Relaxed structures: Pm-3n V3Ge(111) on I4/mmm Bi2O2Te(112)

2 cells of V3Ge(111) on 2 of Bi2O2Te(112), with [10-1] along [11-1]; the film is strained by +3.8% and −2.8% in the plane and −0.1% along its normal. The learned potential PET-MAD placed the film on the substrate, for up to three pairs of terminations. DFT then relaxed up to 6 Å on each side of the interface, with the rest of the substrate held and the rest of the film rigid, and the same atoms of each slab alone.

The interface (36 Bi, 18 Ge, 36 O, 18 Te and 54 V atoms), relaxed in r2SCAN+rVV10:
162
Lattice="0 6.9438 0 -11.2562 0 0 0 0 48" pbc="T T F"
Bi -8.443 0.49 6.734
Bi -2.815 0.49 6.734
Te -5.634 2.127 6.99
Te -0.006 2.127 6.99
O -9.773 5.734 7.168
O -7.115 5.734 7.168
O -4.145 5.734 7.168
O -1.487 5.734 7.168
Bi -8.445 4.105 7.865
Bi -2.817 4.105 7.865
Bi -5.63 6.269 8.697
Bi -0.002 6.269 8.697
Te -8.444 1.046 9.619
Te -2.816 1.046 9.619
O -9.83 4.499 9.632
O -7.058 4.499 9.63
O -4.202 4.499 9.632
O -1.43 4.499 9.63
Bi -5.629 2.866 10.358
Bi -0.001 2.866 10.358
Bi -8.442 5.064 11.404
Bi -2.814 5.064 11.404
O -9.849 3.371 12.193
O -7.035 3.371 12.193
O -4.221 3.371 12.193
O -1.407 3.371 12.193
Te -5.628 6.842 12.193
Te 0 6.842 12.193
Bi -8.442 1.677 12.981
Bi -2.814 1.677 12.981
Bi -5.628 3.924 13.977
Bi 0 3.924 13.977
O -9.849 2.23 14.765
O -7.035 2.23 14.765
O -4.221 2.23 14.765
O -1.407 2.23 14.765
Te -8.442 5.702 14.765
Te -2.814 5.702 14.765
Bi -5.628 0.536 15.553
Bi 0 0.536 15.553
Bi -8.442 2.784 16.549
Bi -2.814 2.784 16.549
O -9.849 1.09 17.338
O -7.035 1.09 17.338
O -4.221 1.09 17.338
O -1.407 1.09 17.338
Te -5.628 4.562 17.338
Te 0 4.562 17.338
Bi -8.442 6.34 18.126
Bi -2.814 6.34 18.126
Bi -5.628 1.643 19.122
Bi 0 1.643 19.122
Te -8.442 3.421 19.91
Te -2.814 3.421 19.91
O -9.849 6.893 19.91
O -7.035 6.893 19.91
O -4.221 6.893 19.91
O -1.407 6.893 19.91
Bi -5.628 5.199 20.699
Bi 0 5.199 20.699
Bi -8.442 0.503 21.695
Bi -2.814 0.503 21.695
Te -5.628 2.281 22.483
Te 0 2.281 22.483
O -9.849 5.753 22.483
O -7.035 5.753 22.483
O -4.221 5.753 22.483
O -1.407 5.753 22.483
Bi -8.488 4.045 23.284
Bi -2.701 4.111 23.34
Bi -5.584 6.279 24.178
Bi -11.144 6.413 24.238
O -6.947 4.524 24.934
Te -2.937 1.112 24.976
Te -8.476 1.175 25.137
O -4.211 4.621 25.055
O -9.794 4.766 25.079
O -1.445 4.763 25.148
Bi -5.556 2.845 25.655
Bi -11.09 3.275 26.287
Bi -8.022 5.268 26.774
Bi -2.774 5.463 26.786
Te -0.538 0.439 27.4
Te -5.797 0.281 27.61
O -9.597 3.47 27.904
O -6.456 3.957 27.867
O -1.105 4.203 27.925
Bi -3.419 2.309 28.863
Bi -9.457 6.422 29.159
O -4.268 4.992 29.412
V -6.054 4.469 29.511
V -9.848 3.38 29.677
V -1.025 3.858 29.717
V -0.371 1.225 29.937
V -4.26 6.795 29.903
V -6.868 0.335 30.057
Ge -7.541 2.748 30.697
Ge -1.827 6.221 30.736
V -5.105 1.768 31.228
V -3.81 4.374 31.164
V -7.872 5.345 31.241
V -9.445 1.081 31.291
V -2.276 1.96 31.308
V -10.73 5.283 31.285
Ge -11.219 2.811 31.961
Ge -5.591 6.196 32.005
V -3.281 0.199 32.629
V -0.384 0.227 32.583
V -7.463 0.995 32.613
V -6.023 3.638 32.556
V -8.892 3.699 32.64
V -1.872 4.481 32.61
Ge -3.722 2.761 33.291
Ge -9.326 6.242 33.274
V -9.785 1.859 33.936
V -11.204 4.504 33.95
V -5.564 1.027 33.959
V -1.381 1.864 33.961
V -6.992 5.324 33.973
V -4.14 5.31 33.95
Ge -7.432 2.762 34.621
Ge -1.808 6.242 34.623
V -10.71 0.19 35.33
V -7.9 0.187 35.304
V -3.678 1.041 35.319
V -5.082 3.662 35.33
V -2.272 3.659 35.304
V -9.306 4.513 35.319
Ge -11.182 2.764 36
Ge -5.554 6.236 36
V -1.793 1.032 36.647
V -5.997 1.859 36.641
V -7.421 4.503 36.647
V -0.369 5.331 36.641
V -8.837 1.855 36.668
V -3.209 5.327 36.668
Ge -3.66 2.764 37.351
Ge -9.288 6.236 37.351
V -6.968 0.204 38.042
V -4.111 0.213 37.99
V -11.136 1.02 38.025
V -9.739 3.685 37.99
V -1.34 3.676 38.042
V -5.508 4.492 38.025
Ge -7.404 2.773 38.614
Ge -1.776 6.245 38.614
V -9.184 1.03 39.428
V -2.266 1.767 39.383
V -5.12 1.944 39.41
V -3.556 4.502 39.428
V -7.894 5.239 39.383
V -10.748 5.416 39.41
Ge -11.137 2.776 39.979
Ge -5.509 6.248 39.979
V -3.157 0.118 40.65
V -0.406 0.248 40.625
V -7.327 1.094 40.627
V -8.785 3.59 40.65
V -6.034 3.72 40.625
V -1.699 4.566 40.627
Ge -3.622 2.729 41.312
Ge -9.25 6.201 41.312

The strained slab of Pm-3n V3Ge(111) alone (18 Ge and 54 V atoms), relaxed in r2SCAN+rVV10:
72
Lattice="0 6.9438 0 -11.2562 0 0 0 0 25.6" pbc="T T F"
V -9.943 3.377 7.139
V -4.315 6.849 7.139
V -6.834 0.261 7.154
V -0.223 1.263 7.181
V -1.206 3.732 7.154
V -5.851 4.735 7.181
Ge -7.488 2.767 7.685
Ge -1.86 6.239 7.685
V -2.308 2.003 8.329
V -7.937 5.475 8.329
V -9.479 1.094 8.376
V -5.092 1.754 8.372
V -3.851 4.566 8.376
V -10.72 5.226 8.372
Ge -0.01 2.795 9.21
Ge -5.638 6.266 9.21
V -0.415 0.226 9.638
V -6.043 3.698 9.638
V -3.262 0.249 9.691
V -7.497 1.059 9.69
V -8.89 3.721 9.691
V -1.869 4.531 9.69
Ge -3.73 2.799 10.413
Ge -9.358 6.271 10.413
V -5.598 1.082 11.094
V -9.79 1.877 11.073
V -1.407 1.884 11.119
V -11.226 4.554 11.094
V -4.162 5.349 11.073
V -7.035 5.355 11.119
Ge -7.46 2.801 11.734
Ge -1.832 6.273 11.734
V -10.733 0.222 12.448
V -7.924 0.219 12.423
V -3.702 1.073 12.438
V -5.105 3.694 12.448
V -2.296 3.691 12.423
V -9.33 4.545 12.438
Ge -11.206 2.796 13.118
Ge -5.577 6.268 13.118
V -1.817 1.064 13.765
V -8.861 1.887 13.787
V -6.021 1.891 13.76
V -7.445 4.535 13.765
V -3.233 5.359 13.787
V -0.393 5.363 13.76
Ge -3.684 2.796 14.47
Ge -9.312 6.268 14.47
V -4.135 0.245 15.109
V -11.159 1.052 15.144
V -9.763 3.717 15.109
V -5.531 4.524 15.144
V -6.992 0.236 15.161
V -1.364 3.708 15.161
Ge -7.428 2.806 15.733
Ge -1.8 6.277 15.733
V -9.208 1.062 16.547
V -2.29 1.8 16.502
V -5.144 1.976 16.528
V -3.58 4.534 16.547
V -7.918 5.271 16.502
V -10.772 5.448 16.528
Ge -11.161 2.808 17.098
Ge -5.533 6.28 17.098
V -0.429 0.28 17.744
V -7.351 1.126 17.745
V -6.058 3.752 17.744
V -1.723 4.598 17.745
V -3.181 0.151 17.768
V -8.809 3.623 17.768
Ge -3.646 2.761 18.431
Ge -9.274 6.233 18.431

The interface (36 Bi, 18 Ge, 36 O, 18 Te and 54 V atoms), relaxed in r2SCAN+rVV10:
162
Lattice="0 6.9438 0 -11.2562 0 0 0 0 48" pbc="T T F"
Bi -8.443 0.49 7.069
Bi -2.815 0.49 7.069
Te -5.634 2.127 7.326
Te -0.006 2.127 7.326
O -9.773 5.734 7.504
O -7.115 5.734 7.503
O -4.145 5.734 7.504
O -1.487 5.734 7.503
Bi -8.445 4.105 8.2
Bi -2.817 4.105 8.2
Bi -5.63 6.269 9.032
Bi -0.002 6.269 9.032
Te -8.444 1.046 9.954
Te -2.816 1.046 9.954
O -9.83 4.499 9.967
O -7.058 4.499 9.965
O -4.202 4.499 9.967
O -1.43 4.499 9.965
Bi -5.629 2.866 10.694
Bi -0.001 2.866 10.694
Bi -8.442 5.064 11.739
Bi -2.814 5.064 11.739
O -9.849 3.371 12.528
O -7.035 3.371 12.528
O -4.221 3.371 12.528
O -1.407 3.371 12.528
Te -5.628 6.842 12.528
Te 0 6.842 12.528
Bi -8.442 1.677 13.316
Bi -2.814 1.677 13.316
Bi -5.628 3.924 14.312
Bi 0 3.924 14.312
O -9.849 2.23 15.1
O -7.035 2.23 15.1
O -4.221 2.23 15.1
O -1.407 2.23 15.1
Te -8.442 5.702 15.1
Te -2.814 5.702 15.1
Bi -5.628 0.536 15.889
Bi 0 0.536 15.889
Bi -8.442 2.784 16.885
Bi -2.814 2.784 16.885
O -9.849 1.09 17.673
O -7.035 1.09 17.673
O -4.221 1.09 17.673
O -1.407 1.09 17.673
Te -5.628 4.562 17.673
Te 0 4.562 17.673
Bi -8.442 6.34 18.461
Bi -2.814 6.34 18.461
Bi -5.628 1.643 19.457
Bi 0 1.643 19.457
Te -8.442 3.421 20.246
Te -2.814 3.421 20.246
O -9.849 6.893 20.246
O -7.035 6.893 20.246
O -4.221 6.893 20.246
O -1.407 6.893 20.246
Bi -5.628 5.199 21.034
Bi 0 5.199 21.034
Bi -8.442 0.503 22.03
Bi -2.814 0.503 22.03
Te -5.628 2.281 22.818
Te 0 2.281 22.818
O -9.849 5.753 22.818
O -7.035 5.753 22.818
O -4.221 5.753 22.818
O -1.407 5.753 22.818
Bi -8.45 4.071 23.709
Bi -2.834 4.065 23.721
Bi -5.631 6.436 24.48
Bi -0.004 6.522 24.46
Te -8.404 1.122 25.276
Te -2.848 1.127 25.276
O -7.028 4.641 25.424
O -4.273 4.643 25.476
O -9.817 4.688 25.515
O -1.487 4.724 25.537
Bi -5.632 3.125 26.485
Bi -0.009 3.418 26.622
Bi -8.278 5.4 27.147
Bi -2.914 5.386 27.172
Te -11.026 0.162 27.78
O -4.002 3.493 27.955
Te -5.673 0.054 28.154
O -6.757 3.995 28.234
O -9.911 4.109 28.29
O -1.322 4.291 28.334
Bi -2.347 1.465 28.695
Bi -8.55 1.924 28.673
Ge -4.136 3.275 29.837
Ge -9.428 6.439 29.952
V -10.041 3.792 30.144
V -6.134 4.848 30.052
V -1.257 4.071 30.152
V -0.085 1.352 30.299
V -4.3 0.253 30.385
V -7.004 0.532 30.482
Ge -1.924 6.473 31.083
Ge -7.608 3.046 31.156
V -2.401 2.239 31.517
V -9.489 1.315 31.663
V -5.243 2.049 31.711
V -3.898 4.85 31.652
V -10.863 5.545 31.722
V -7.95 5.576 31.686
Ge -0.091 3.035 32.34
Ge -5.689 6.487 32.416
V -3.351 0.504 32.996
V -0.485 0.493 32.964
V -7.551 1.262 33.046
V -6.119 3.95 33.026
V -1.942 4.751 33.022
V -9.011 3.941 33.086
Ge -3.788 3.042 33.662
Ge -9.425 6.504 33.699
V -9.895 2.126 34.334
V -0.038 4.764 34.345
V -4.239 5.59 34.337
V -5.646 1.311 34.379
V -1.466 2.134 34.371
V -7.087 5.595 34.401
Ge -1.903 6.513 35.029
Ge -7.536 3.029 35.053
V -10.807 0.462 35.746
V -7.998 0.459 35.72
V -3.775 1.313 35.735
V -5.179 3.933 35.746
V -2.37 3.931 35.72
V -9.403 4.785 35.735
Ge -0.021 3.035 36.421
Ge -5.649 6.507 36.421
V -1.889 1.324 37.043
V -6.075 2.114 37.03
V -7.517 4.796 37.043
V -0.447 5.586 37.03
V -8.949 2.124 37.063
V -3.321 5.596 37.063
Ge -3.757 3.038 37.754
Ge -9.385 6.51 37.754
V -4.228 0.502 38.439
V -9.856 3.974 38.439
V -7.071 0.442 38.485
V -11.207 1.296 38.478
V -1.443 3.914 38.485
V -5.579 4.768 38.478
Ge -7.483 3.046 38.922
Ge -1.855 6.518 38.922
V -9.267 1.337 39.82
V -2.381 2.026 39.812
V -5.191 2.212 39.834
V -3.639 4.808 39.82
V -8.009 5.498 39.812
V -10.819 5.684 39.834
Ge -11.243 3.043 40.466
Ge -5.615 6.515 40.466
V -3.185 0.272 40.99
V -0.601 0.499 40.965
V -7.378 1.473 40.953
V -8.813 3.744 40.99
V -6.229 3.971 40.965
V -1.75 4.945 40.953

The strained slab of Pm-3n V3Ge(111) alone (18 Ge and 54 V atoms), relaxed in r2SCAN+rVV10:
72
Lattice="0 6.9438 0 -11.2562 0 0 0 0 25.6" pbc="T T F"
Ge -3.761 2.923 7.199
Ge -9.389 6.395 7.199
V -4.249 0.217 7.837
V -9.876 3.689 7.837
V -7.006 0.49 7.875
V -0.107 1.235 7.88
V -1.379 3.963 7.876
V -5.736 4.708 7.88
Ge -7.528 2.964 8.515
Ge -1.9 6.437 8.516
V -9.453 1.233 9.064
V -5.149 1.952 9.072
V -2.279 2.111 9.066
V -3.825 4.705 9.064
V -10.777 5.425 9.073
V -7.907 5.582 9.066
Ge -0.01 2.949 9.861
Ge -5.638 6.42 9.861
V -0.43 0.383 10.435
V -6.058 3.855 10.435
V -3.313 0.394 10.481
V -7.527 1.199 10.457
V -8.941 3.866 10.481
V -1.899 4.671 10.457
Ge -3.743 2.937 11.137
Ge -9.371 6.409 11.137
V -5.612 1.218 11.809
V -9.814 2.022 11.787
V -1.415 2.025 11.822
V -11.24 4.69 11.809
V -7.043 5.496 11.822
V -4.186 5.494 11.787
Ge -7.483 2.942 12.483
Ge -1.855 6.414 12.483
V -10.759 0.363 13.187
V -7.95 0.361 13.161
V -3.728 1.214 13.176
V -5.131 3.835 13.187
V -2.322 3.833 13.161
V -9.356 4.686 13.176
Ge -11.229 2.936 13.862
Ge -5.601 6.408 13.862
V -1.841 1.226 14.485
V -8.901 2.025 14.504
V -6.028 2.016 14.472
V -7.469 4.697 14.485
V -3.273 5.497 14.504
V -0.4 5.488 14.472
Ge -3.71 2.939 15.195
Ge -9.338 6.411 15.195
V -7.024 0.343 15.926
V -4.18 0.403 15.88
V -11.159 1.198 15.919
V -1.395 3.815 15.926
V -9.808 3.875 15.88
V -5.531 4.67 15.919
Ge -7.435 2.948 16.363
Ge -1.807 6.42 16.363
V -9.22 1.238 17.261
V -2.333 1.928 17.253
V -5.144 2.114 17.275
V -3.592 4.71 17.261
V -7.961 5.4 17.253
V -10.772 5.586 17.275
Ge -11.195 2.944 17.907
Ge -5.567 6.416 17.907
V -3.137 0.174 18.431
V -0.553 0.4 18.406
V -7.33 1.375 18.394
V -8.765 3.646 18.431
V -6.181 3.872 18.406
V -1.702 4.847 18.394
